Relaxed structures: amorphous SiO2/HfO2 with an oxide layer of 50% B and 50% Ta

Each slab has the added oxide between SiO2 below and HfO2 above. Learned potentials melted, quenched and relaxed it. DFT then relaxed only its middle, for up to 12 steps.

A slab (B4Hf24O112Si24Ta4), relaxed in r2SCAN:
168
Lattice="10.5 0 0 0 10.5 0 0 0 29" pbc="T T F"
O 0.84 8.941 5.166
O 9.098 7.178 5.408
O 3.725 9.862 5.429
O 5.346 7.885 5.485
O 6.382 10.398 5.62
O 1.665 0.791 5.733
O 8.989 4.465 5.67
O 8.192 1.866 5.825
O 2.261 3.598 5.897
O 4.191 5.452 5.861
O 6.791 5.821 5.886
Si 9.937 8.491 5.945
Si 2.143 9.735 5.87
O 8.937 9.77 6.034
Si 5.168 9.394 6.053
Si 8.383 5.905 6.155
Si 7.77 0.373 6.333
Si 5.375 6.476 6.283
Si 1.586 2.216 6.495
Si 9.028 3.075 6.522
O 0.037 2.566 6.701
Si 2.922 4.879 6.689
O 1.899 6.135 6.928
O 2.336 8.826 7.231
O 10.449 7.977 7.399
Si 1.474 7.513 7.708
O 5.347 9.317 7.681
O 8.534 5.994 7.78
O 7.542 0.557 7.929
O 2.355 1.893 7.881
O 5.153 6.781 7.88
O 8.458 3.424 8.02
O 3.437 4.273 8.12
Si 5.214 8.133 8.796
Si 2.932 2.97 8.935
Si 8.52 4.809 8.89
O 9.183 9.528 9.238
Si 7.605 9.963 9.177
O 1.805 7.294 9.28
O 6.708 8.553 9.423
O 1.653 3.577 9.768
O 9.756 5.37 9.809
O 3.991 8.491 9.751
O 3.868 2.219 10.014
O 7.462 4.37 10.096
O 1.325 9.63 10.213
Si 2.45 8.419 10.293
O 7.273 0.463 10.385
Si 10.207 9.408 10.496
O 10.156 7.856 10.966
Si 10.202 6.251 11.102
Si 1.724 4.185 11.26
O 1.195 5.694 11.433
Si 7.18 3.6 11.527
O 9.611 0 11.555
Si 4.151 2.722 11.552
O 5.711 2.968 11.579
O 3.285 4.099 11.723
Si 8.115 0.669 11.752
O 8.153 2.314 11.935
O 2.741 8.142 11.853
O 0.852 3.169 12.182
O 9.296 5.965 12.384
O 7.114 4.74 12.68
O 3.704 1.736 12.784
O 7.242 10.251 12.773
O 7.258 7.484 12.918
Si 7.927 6.033 13.215
Si 3.594 8.175 13.227
O 5.078 8.825 13.181
B 0.483 3.226 13.476
Si 6.681 8.901 13.467
O 3.699 6.616 13.737
O 0.08 4.371 14.062
O 0.621 2.076 14.229
O 9.294 0.501 14.281
O 2.753 9.019 14.305
Ta 3.234 1.955 14.651
O 2.998 3.763 14.838
O 8.119 5.887 14.797
B 10.222 1.276 14.906
O 7.152 9.082 15.03
B 0.244 4.952 15.28
Ta 3.27 5.821 15.381
O 2.209 0.669 15.615
O 4.704 1.587 15.639
O 1.366 5.586 15.645
Ta 8.301 10.39 15.893
B 8.326 5.19 15.964
O 9.721 4.883 16.205
O 4.78 5.237 16.165
Ta 2.324 9.29 16.163
O 7.149 1.15 16.283
O 10.091 1.187 16.266
O 0.654 8.536 16.264
O 3.319 7.479 16.417
O 7.435 4.842 16.854
O 3.744 9.807 17.495
Hf 5.284 1.406 17.632
O 8.894 9.671 17.569
O 4.16 3.128 17.785
Hf 5.629 4.664 17.927
O 1.405 3.18 17.984
O 9.224 6.648 18.014
O 1.245 10.148 18.029
O 6.583 2.847 18.097
O 6.207 6.716 18.094
O 6.28 10.069 18.091
Hf 0.174 1.544 18.237
O 9.41 3.132 18.155
O 1.22 6.587 18.153
Hf 10.449 8.268 18.291
Hf 5.227 8.406 18.279
Hf 10.409 4.906 18.388
O 3.857 5.122 19.182
O 3.905 1.225 19.309
Hf 2.855 3.15 19.357
O 9.175 1.117 19.521
Hf 7.832 6.607 19.497
Hf 2.652 10.145 19.497
Hf 7.815 10.093 19.525
Hf 7.95 3.001 19.559
Hf 2.551 6.562 19.604
O 3.759 8.261 19.576
O 9.01 8.402 19.776
O 1.427 1.391 19.941
O 6.585 4.789 19.876
O 9.073 4.92 19.853
O 1.365 4.804 19.999
O 1.259 8.399 19.971
O 6.475 8.37 19.975
O 6.694 1.308 20.062
O 2.491 3.088 21.643
O 7.74 3.099 21.635
O 2.493 6.594 21.642
O 7.743 6.585 21.634
O 2.489 10.091 21.642
O 7.737 10.087 21.634
O 5.213 3.093 21.829
O 10.465 3.093 21.829
O 5.216 6.591 21.827
O 10.468 6.593 21.834
O 5.212 10.093 21.83
O 10.463 10.092 21.828
Hf 1.083 1.342 22.125
Hf 6.329 1.342 22.117
Hf 1.085 4.842 22.125
Hf 6.336 4.842 22.12
Hf 1.084 8.343 22.127
Hf 6.332 8.342 22.117
Hf 3.751 3.09 23.225
Hf 8.998 3.091 23.218
Hf 3.753 6.59 23.223
Hf 8.997 6.589 23.221
Hf 3.747 10.09 23.226
Hf 8.996 10.09 23.218
O 2.456 1.34 23.597
O 4.899 1.342 23.649
O 7.706 1.343 23.583
O 10.146 1.341 23.647
O 2.462 4.843 23.595
O 4.903 4.841 23.648
O 7.709 4.844 23.596
O 10.15 4.84 23.649
O 2.459 8.343 23.598
O 4.902 8.34 23.646
O 7.707 8.339 23.587
O 10.148 8.343 23.65

A slab (B4Hf24O112Si24Ta4), relaxed in r2SCAN:
168
Lattice="10.5 0 0 0 10.5 0 0 0 29" pbc="T T F"
O 9.739 0.756 5.067
O 1.187 9.284 5.197
O 9.006 8.667 5.395
O 8.738 3.546 5.494
O 8.251 6.157 5.478
Si 10.173 9.781 5.653
O 3.973 8.956 5.796
O 6.047 0.08 5.912
O 2.245 6.961 5.853
Si 9.345 2.083 5.977
O 5.645 2.652 6.003
O 3.972 4.904 6.003
O 6.487 8.022 6.065
Si 2.411 8.58 6.068
Si 8.047 7.609 6.192
Si 8.325 4.835 6.415
O 3.032 2.526 6.521
Si 5.438 9.182 6.471
O 0.265 2.458 6.644
Si 4.377 3.445 6.635
Si 6.451 1.424 6.715
O 8.058 1.578 6.838
Si 2.793 5.747 6.782
Si 1.647 2.975 7.276
O 1.712 4.614 7.254
O 6.914 4.845 7.262
O 10.213 9.863 7.274
O 9.506 5.06 7.528
O 2.159 9.079 7.604
O 8.411 7.379 7.801
O 3.34 6.514 8.094
O 5.422 9.258 8.114
O 5.941 1.275 8.248
O 4.755 3.789 8.195
O 0.404 7.352 8.197
Si 0.667 8.96 8.218
Si 9.608 6.411 8.426
Si 6.05 4.673 8.643
O 1.731 2.239 8.705
Si 5.881 10.41 9.129
O 5.361 5.875 9.498
Si 3.719 6.01 9.557
O 6.883 3.78 9.744
O 0.511 9.598 9.678
O 7.318 10.015 9.793
O 2.915 4.635 9.868
Si 1.989 3.312 10.002
O 9.545 6.016 9.983
O 4.805 0.076 10.334
O 0.529 3.854 10.444
O 3.178 7.203 10.462
O 7.881 1.658 11.112
Si 9.991 4.913 11.097
O 2.745 2.502 11.168
Si 7.376 3.199 11.182
Si 7.811 0.045 11.258
Si 0.411 9.744 11.276
O 8.681 4.076 11.575
O 9.302 9.937 11.632
O 1.247 0.533 11.801
Si 2.812 7.852 11.882
O 1.314 8.523 11.877
Si 4.914 10.157 11.903
O 4.1 8.801 12.195
Si 2.506 1.406 12.289
O 6.517 10.183 12.258
O 6.313 3.32 12.409
O 10.413 5.53 12.518
O 3.953 0.742 12.726
O 2.75 6.648 12.899
O 7.722 6.288 13.349
O 2.116 2.002 13.757
B 6.598 3.484 13.771
O 2.154 4.36 13.901
Ta 8.959 5.202 13.852
O 7.921 3.597 14.164
Si 2.766 5.808 14.247
B 1.521 3.229 14.252
O 5.62 3.538 14.703
O 2.581 9.508 14.698
O 0.305 3.12 14.809
O 4.25 5.745 14.804
O 1.842 6.624 15.323
Hf 3.191 0.862 15.396
O 9.322 5.704 15.626
O 10.322 8.664 15.632
Ta 1.623 8.406 15.834
O 7.315 8.612 15.808
O 9.097 0.577 15.853
O 2.989 2.816 16.025
Ta 5.308 4.857 16.163
O 6.573 6.26 16.341
O 4.752 0.382 16.402
Hf 10.109 2.168 16.482
O 1.58 0.62 16.582
Ta 8.756 9.455 16.729
B 6.828 7.676 16.783
B 2.481 3.048 17.258
O 6.338 3.741 17.388
O 3.942 5.263 17.381
O 1.164 3.247 17.544
O 9.044 3.46 17.52
Hf 8.559 5.453 17.454
O 2.363 8.594 17.559
O 8.01 7.534 17.713
O 5.779 8.189 17.693
O 7.585 10.294 17.97
Hf 5.61 10.302 18.105
O 10.237 9.096 18.157
O 3.359 3.022 18.329
O 10.193 1.264 18.375
Hf 1.302 10.465 18.518
O 10.016 5.968 18.646
O 3.517 10.453 18.878
O 7.178 5.485 19.135
O 5.699 1.518 19.214
Hf 6.797 3.382 19.298
Hf 3.383 5.098 19.307
O 2.102 6.645 19.424
Hf 0.105 2.919 19.496
Hf 6.758 7.438 19.535
Hf 3.417 8.193 19.472
Hf 10.429 7.636 19.586
O 4.711 6.601 19.677
Hf 3.702 1.797 19.82
O 1.667 1.44 19.859
O 5.333 9.074 20.013
O 8.701 3.481 20.1
O 4.964 3.831 20.123
O 1.706 4.042 20.137
O 8.597 8.317 20.122
O 1.557 9.054 20.088
O 3.415 2.539 21.73
O 6.903 2.537 21.733
O 10.39 2.539 21.727
O 3.424 7.791 21.722
O 6.915 7.788 21.728
O 10.405 7.789 21.725
O 3.413 5.066 21.926
O 6.909 5.067 21.931
O 10.407 5.064 21.925
O 3.41 10.318 21.916
O 6.909 10.318 21.925
O 10.405 10.317 21.918
Hf 1.657 3.958 22.21
Hf 5.16 3.953 22.219
Hf 8.654 3.952 22.216
Hf 1.659 9.208 22.203
Hf 5.161 9.204 22.206
Hf 8.656 9.203 22.209
Hf 3.407 1.289 23.311
Hf 6.905 1.29 23.318
Hf 10.402 1.29 23.31
Hf 3.415 6.544 23.31
Hf 6.913 6.544 23.317
Hf 10.411 6.542 23.311
O 1.655 0.149 23.728
O 5.152 0.143 23.734
O 8.657 0.144 23.736
O 1.649 2.588 23.677
O 5.154 2.586 23.695
O 8.648 2.587 23.694
O 1.661 5.402 23.734
O 5.16 5.398 23.742
O 8.664 5.396 23.74
O 1.666 7.842 23.674
O 5.165 7.84 23.686
O 8.661 7.839 23.688

A slab (B4Hf24O112Si24Ta4), relaxed in r2SCAN:
168
Lattice="10.5 0 0 0 10.5 0 0 0 29" pbc="T T F"
O 8.508 2.124 5.24
O 0.157 7.94 5.207
O 2.84 7.321 5.29
O 8 7.351 5.251
O 0.565 1.267 5.394
O 2.162 9.77 5.404
O 5.884 2.443 5.479
O 5.411 6.386 5.455
O 3.276 1.653 5.611
O 7.429 4.682 5.608
O 9.048 9.944 5.606
Si 1.643 8.293 5.787
Si 9.534 1 5.873
Si 7.337 3.072 5.913
Si 6.974 6.236 5.926
Si 9.2 8.319 5.857
Si 1.981 0.748 6.02
Si 3.934 6.487 6.149
Si 4.66 1.943 6.429
O 3.195 5.057 6.374
O 4.979 0.571 7.245
O 1.437 8.235 7.384
O 9.583 1.3 7.476
O 7.467 2.858 7.521
O 4.41 3.12 7.518
O 7.012 6.582 7.528
O 9.196 7.953 7.46
O 4.149 7.168 7.591
O 1.915 0.639 7.665
Si 3.121 4.091 7.662
O 1.792 3.168 7.794
O 7.395 0.229 8.091
Si 8.22 1.629 8.28
Si 5.835 0.018 8.498
Si 8.152 7.243 8.488
Si 1.863 1.843 8.757
O 5.501 8.98 8.762
O 3.165 4.987 8.992
Si 4.402 7.846 9.006
Si 1.533 8.331 8.957
O 8.883 5.943 9.19
O 1.129 6.86 9.481
O 3.052 8.618 9.471
O 3.183 1.971 9.702
O 0.539 9.368 9.698
O 0.66 1.754 9.828
O 8.484 1.944 9.797
O 7.65 8.132 9.758
O 5.703 0.816 9.915
O 4.798 6.666 10.083
Si 3.778 5.423 10.412
Si 9.129 5.449 10.717
O 4.237 4.028 11.082
O 8.217 4.185 11.085
O 0.18 5.213 11.137
Si 1.171 6.497 11.056
Si 3.434 2.61 11.189
Si 8.381 2.59 11.258
Si 8.053 8.14 11.338
Si 0.227 9.314 11.303
O 2.652 5.995 11.436
Si 5.808 1.016 11.527
Si 0.692 1.716 11.464
O 9.116 9.347 11.538
O 8.776 6.729 11.63
O 7.072 1.954 11.947
O 1.977 2.608 11.921
O 0.833 7.892 11.851
O 0.849 0.162 11.951
O 4.433 1.69 12.029
O 9.777 2.274 12.024
O 5.883 10.119 12.293
O 7.03 7.983 12.591
O 3.947 7.801 13.046
O 4.639 5.621 13.514
B 3.646 6.57 13.63
Ta 5.347 8.867 13.655
O 8.974 5.433 13.897
Ta 8.033 7.015 14.275
O 2.576 6.393 14.429
O 6.23 4.305 14.528
O 9.269 8.321 14.463
B 4.933 4.778 14.557
O 4.379 9.933 14.791
O 6.235 7.729 14.869
O 0.914 4.11 15.034
B 6.807 3.244 15.15
O 6.107 2.104 15.492
O 8.119 3.259 15.521
O 4.069 4.548 15.567
O 8.214 0.169 15.697
Hf 9.605 4.747 15.664
O 1.324 9.569 15.67
O 1.828 1.648 15.886
Ta 2.193 5.184 15.913
Hf 9.915 9.593 15.991
O 8.199 6.363 16.078
Hf 3.038 10.464 16.226
O 0.466 6.078 16.426
B 5.388 2.165 16.725
O 4.333 1.41 16.907
Hf 8.15 1.579 16.995
O 10.052 0.868 17.245
O 9.883 3.395 17.44
O 2.211 3.782 17.446
O 2.705 6.454 17.414
Ta 1.077 2.073 17.477
O 9.678 8.332 17.474
O 6.138 2.926 17.633
O 3.477 8.979 17.559
O 6.19 8.477 17.727
Hf 7.883 7.316 18.041
Hf 4.594 7.162 18.13
O 6.429 5.896 18.229
O 2.034 0.665 18.289
Hf 0.727 7.034 18.287
O 7.426 0.596 18.509
O 9.343 6.025 18.681
Hf 6.044 4.142 19.274
O 4.311 5.493 19.274
Hf 9.838 4.231 19.379
Hf 2.77 4.268 19.385
Hf 2.968 9.749 19.401
Hf 6.298 9.76 19.365
O 1.11 5.478 19.499
O 4.621 0.241 19.621
O 0.979 2.901 19.64
O 1.355 8.331 19.624
O 7.978 3.458 19.707
O 4.407 3.066 19.829
O 4.473 8.154 19.812
O 7.774 8.229 19.8
O 2.749 4.204 21.464
O 6.247 4.211 21.462
O 9.748 4.205 21.459
O 2.75 9.452 21.463
O 6.248 9.46 21.46
O 9.745 9.456 21.46
O 2.747 1.675 21.656
O 6.247 1.683 21.654
O 9.748 1.678 21.656
O 2.747 6.925 21.657
O 6.247 6.933 21.661
O 9.748 6.928 21.651
Hf 0.999 2.792 21.945
Hf 4.497 2.795 21.945
Hf 7.998 2.796 21.943
Hf 0.998 8.041 21.943
Hf 4.496 8.044 21.947
Hf 7.998 8.046 21.944
Hf 2.747 0.206 23.047
Hf 6.247 0.209 23.044
Hf 9.746 0.207 23.046
Hf 2.747 5.455 23.049
Hf 6.247 5.459 23.049
Hf 9.747 5.458 23.043
O 0.997 4.162 23.417
O 4.498 4.163 23.42
O 7.998 4.164 23.417
O 0.996 9.412 23.414
O 4.499 9.413 23.421
O 7.998 9.414 23.419
O 0.997 1.353 23.475
O 4.497 1.355 23.471
O 7.996 1.357 23.469
O 0.994 6.604 23.472
O 4.495 6.605 23.476
O 8 6.606 23.471

A slab (B4Hf24O112Si24Ta4), relaxed in r2SCAN:
168
Lattice="10.5 0 0 0 10.5 0 0 0 30" pbc="T T F"
O 2.934 7.616 5.429
O 2.021 5.082 5.583
O 2.283 10.496 5.797
O 10.009 3.853 5.948
O 4.697 5.555 5.987
Si 3.159 6.142 6.113
O 1.854 2.555 6.203
O 7.084 4.106 6.204
Si 2.674 8.983 6.311
Si 1.091 3.98 6.381
O 6.705 0.15 6.562
Si 2.622 1.268 6.781
O 4.266 1.364 6.769
Si 8.585 3.684 6.795
O 9.384 10.019 6.758
Si 6.032 5.204 6.877
O 4.204 9.258 6.889
O 8.49 2.088 7.138
O 6.965 6.523 7.131
O 1.292 8.655 7.143
Si 5.177 0.056 7.168
Si 8.154 0.487 7.289
O 9.471 7.399 7.361
Si 10.236 8.835 7.554
O 2.877 6.383 7.7
O 1.141 4.42 7.947
O 8.774 4.814 7.975
Si 8.352 6.4 7.993
O 2.164 1.002 8.341
O 5.543 4.683 8.351
O 5.476 10.496 8.731
Si 2.068 5.465 8.764
O 8.065 0.122 8.867
O 10.206 9.215 9.134
O 1.057 6.513 9.451
O 7.586 6.325 9.606
O 2.872 4.556 9.787
Si 6.305 5.029 9.824
Si 2.384 1.102 9.967
Si 8.956 9.869 9.988
Si 5.296 0.509 10.216
O 3.94 1.391 10.298
O 7.255 3.902 10.518
O 8.001 8.675 10.536
O 6.485 1.51 10.604
O 1.62 2.396 10.638
O 1.996 10.156 10.574
O 5.164 5.507 10.85
Si 0.772 6.524 11.047
Si 2.074 3.899 11.07
Si 8.159 7.191 11.115
O 5.278 9.686 11.121
O 9.412 0.287 11.214
O 9.729 6.912 11.256
O 0.883 4.942 11.467
Si 6.753 2.737 11.597
O 1.87 7.581 11.623
Si 1.991 9.203 11.918
O 3.146 4.075 12.229
Si 4.608 4.759 12.243
O 5.472 3.412 12.277
O 7.29 6.673 12.294
O 0.638 9.49 12.693
Si 4.951 9.681 12.714
Si 9.936 0.09 12.783
O 3.319 9.608 12.755
O 7.367 2.123 12.985
O 5.529 0.594 13.262
O 0.102 1.476 13.286
O 4.737 5.719 13.517
O 5.625 8.469 13.466
B 6.266 1.645 13.731
O 8.885 9.946 13.787
Ta 6.572 6.963 14.263
O 1.987 5.319 14.429
O 7.455 5.202 14.623
B 0.708 5.108 14.705
O 5.825 2.242 14.893
O 0.122 3.834 14.943
O 10.241 6.058 14.914
O 2.948 8.113 14.968
Hf 0.783 1.773 15.106
O 2.823 2.492 15.062
Hf 3.546 6.259 15.246
O 7.855 7.895 15.158
O 1.596 10.432 15.33
O 4.161 0.111 15.675
Ta 8.899 4.819 15.701
O 5.433 6.829 15.703
Si 2.847 9.523 15.732
Hf 9.022 9.4 15.805
O 9.689 0.831 15.934
Ta 4.285 1.923 15.981
O 8.454 3.143 16.391
O 3.453 5.345 17.012
O 0.58 2.406 17.236
O 9.861 8.445 17.35
O 2.998 9.137 17.273
O 8.861 5.649 17.398
O 7.943 10.138 17.356
O 2.884 2.159 17.629
Hf 9.022 1.665 17.679
O 5.257 2.362 17.711
B 1.692 2.855 17.825
B 6.461 2.811 18.261
O 6.794 4.168 18.399
O 7.307 1.894 18.737
O 1.725 3.879 18.753
O 2.025 7.077 18.935
Hf 8.81 9.025 18.866
Hf 3.412 5.441 18.961
O 9.737 0.394 19.14
Hf 3.333 8.772 19.108
O 9.496 3.551 19.163
Ta 8.317 5.033 19.156
O 4.696 7.158 19.277
O 2.191 0.038 19.417
Hf 3.693 1.475 19.444
O 7.838 7.084 19.387
O 4.522 3.986 19.841
O 4.73 10.212 19.782
O 10.367 8.747 20.326
Hf 0.645 3.692 20.55
Hf 0.981 7.084 20.622
Hf 6.233 7.518 20.59
O 7.17 9.365 20.62
Hf 0.556 0.261 20.659
O 2.137 2.082 20.749
O 10.027 5.519 20.725
O 2.244 5.317 20.803
O 7.436 4.836 20.93
O 2.704 8.432 21.003
O 4.66 1.829 21.167
O 10.126 2.005 21.263
Hf 5.637 3.874 21.523
Hf 5.863 0.213 21.706
O 4.989 5.951 21.788
O 6.898 2.203 21.924
O 7.399 7.149 22.212
O 5.322 8.632 22.407
O 1.795 10.44 22.406
O 1.43 3.796 22.531
O 1.649 7.056 22.546
O 9.806 10.415 22.529
Hf 3.006 1.804 22.668
Hf 8.612 1.661 22.82
O 4.054 3.622 22.82
Hf 2.949 5.416 22.845
Hf 8.645 5.484 22.785
O 9.691 7.274 22.783
Hf 3.237 8.84 22.854
O 9.301 3.579 23.025
O 4.233 0.264 23.092
O 7.305 0.077 23.189
Hf 8.308 8.783 23.191
O 6.736 4.996 23.565
Hf 5.863 6.86 23.644
O 3.867 7.007 23.906
Hf 0.613 0.013 24.119
Hf 0.437 3.628 24.225
Hf 0.552 7.166 24.244
O 1.825 1.845 24.331
O 9.821 1.663 24.512
O 1.906 8.892 24.484
O 1.818 5.271 24.554
O 9.842 5.454 24.566
O 7.138 7.987 24.596
O 9.879 8.924 24.669

A slab (B4Hf24O112Si24Ta4), relaxed in r2SCAN:
168
Lattice="10.5 0 0 0 10.5 0 0 0 30" pbc="T T F"
O 0.076 7.246 5.456
O 2.615 6.814 5.632
O 3.907 4.44 6.037
O 7.717 6.801 5.985
O 5.443 2.107 6.123
O 1.752 9.341 6.098
O 6.523 4.466 6.174
Si 1.427 7.761 6.208
O 3.986 0.092 6.282
O 5.176 6.732 6.274
Si 9.23 7.217 6.385
Si 3.738 6.014 6.465
O 6.92 10.473 6.468
Si 5.208 3.607 6.6
O 9.103 8.836 6.571
Si 6.545 5.991 6.741
Si 5.449 0.635 6.802
Si 2.524 10.424 7.03
Si 8.323 10.082 7.239
O 1.488 1.186 7.256
O 9.348 0.839 7.441
O 9.539 5.99 7.429
O 10.342 3.313 7.47
O 1.266 7.563 7.824
Si 0.108 1.765 7.95
O 3.376 6.123 8.05
O 5.057 3.62 8.216
Si 10.142 4.735 8.25
O 5.37 0.556 8.422
O 6.45 5.825 8.392
O 2.964 9.984 8.549
O 7.96 9.428 8.665
Si 2.001 6.512 8.821
O 1.083 5.178 8.861
Si 5.653 4.68 9.279
Si 4.172 0.146 9.427
O 0.523 1.696 9.485
O 9.213 4.291 9.525
O 6.52 3.61 10.166
Si 8.253 9.828 10.221
O 2.109 7.167 10.296
O 4.624 9.323 10.295
O 4.66 5.413 10.38
O 3.701 1.244 10.507
O 1.236 9.667 10.499
Si 0.517 0.611 10.677
O 6.926 0.013 10.811
O 9.425 0.338 10.754
O 8.648 8.433 10.87
O 3.024 3.574 11.022
Si 9.354 4.636 11.096
O 9.663 6.195 11.128
Si 1.738 8.368 11.338
Si 2.859 2.073 11.64
Si 4.078 4.624 11.7
O 1.403 1.365 11.806
Si 6.737 3.472 11.767
O 0.038 3.815 11.861
Si 9.442 7.543 11.942
Si 4.604 9.091 11.895
O 8.063 4.328 12.021
O 3.071 8.639 12.248
Si 6.579 0.447 12.336
O 0.46 8.031 12.313
O 6.903 2.009 12.433
O 5.785 8.083 12.448
O 5.42 4.085 12.454
O 5.017 0.026 12.59
O 3.286 5.149 13.04
O 3.367 2.334 13.18
B 0.229 4.167 13.165
O 8.408 7.513 13.198
O 7.443 9.984 13.32
Si 7.059 8.398 13.463
O 10.249 5.314 13.696
O 1.011 3.335 13.967
Ta 2.778 3.788 14.347
O 6.577 8.107 14.965
O 2.019 5.332 15.414
Hf 0.03 5.983 15.542
O 6.917 5.467 15.715
O 3.467 3.205 16.021
O 9.221 7.504 16.13
O 0.271 9.911 16.147
O 7.802 2.346 16.355
O 4.464 6.706 16.387
Ta 6.249 7.11 16.522
O 2.036 1.065 16.588
O 9.716 4.66 16.643
O 1.167 7.17 16.853
B 1.294 10.464 16.855
B 6.69 1.931 16.994
Hf 7.842 4.29 16.981
O 6.194 0.658 17.094
Hf 2.808 5.985 17.276
Ta 10.174 8.479 17.377
O 5.865 8.841 17.543
O 6.032 3.057 17.575
Ta 2.621 2.569 17.742
B 5.516 10.145 17.749
O 1.944 4.277 17.93
O 1.509 9.688 18.02
O 7.162 6.215 18.071
O 8.912 9.471 18.325
O 4.375 5.396 18.728
O 4.494 10.484 18.676
O 1.297 1.862 18.883
O 2.557 7.098 19.013
O 9.954 7.085 18.995
O 3.961 2.606 19.144
Hf 5.632 3.989 19.28
O 7.802 4.122 19.294
O 7.896 1.311 19.46
Hf 2.795 9.116 19.499
Hf 8.163 6.307 19.918
Hf 8.033 9.881 20.066
O 7.457 8.028 20.285
O 4.402 8.391 20.355
Hf 4.68 1.124 20.502
Hf 4.288 6.502 20.493
Hf 0.919 6.653 20.472
Hf 0.681 1.246 20.612
O 1.281 8.553 20.602
O 5.924 2.724 20.817
Hf 8.083 2.67 20.756
O 6.089 5.483 20.824
O 2.733 0.361 20.877
O 10.022 2.746 20.906
O 9.723 5.575 21.04
O 9.732 10.419 21.015
O 6.206 10.497 21.026
O 2.6 5.528 21.059
O 0.943 1.395 22.678
O 4.434 1.395 22.678
O 7.94 1.391 22.676
O 0.946 6.643 22.659
O 4.429 6.643 22.66
O 7.94 6.637 22.657
O 0.941 4.113 22.871
O 4.441 4.114 22.871
O 7.941 4.108 22.862
O 0.944 9.367 22.861
O 4.44 9.368 22.861
O 7.941 9.363 22.854
Hf 2.691 5.23 23.149
Hf 6.192 5.225 23.145
Hf 9.691 5.224 23.145
Hf 2.691 10.486 23.158
Hf 6.192 10.481 23.153
Hf 9.693 10.48 23.154
Hf 0.943 7.89 24.245
Hf 4.439 7.892 24.246
Hf 7.942 7.889 24.241
Hf 0.941 2.643 24.265
Hf 4.441 2.644 24.265
Hf 7.941 2.641 24.261
O 2.69 1.348 24.641
O 6.191 1.345 24.631
O 9.691 1.343 24.633
O 2.69 6.598 24.624
O 6.189 6.596 24.611
O 9.692 6.593 24.613
O 2.691 3.793 24.684
O 6.194 3.79 24.683
O 9.688 3.789 24.683
O 2.691 9.04 24.677
O 6.193 9.036 24.672
O 9.69 9.034 24.671
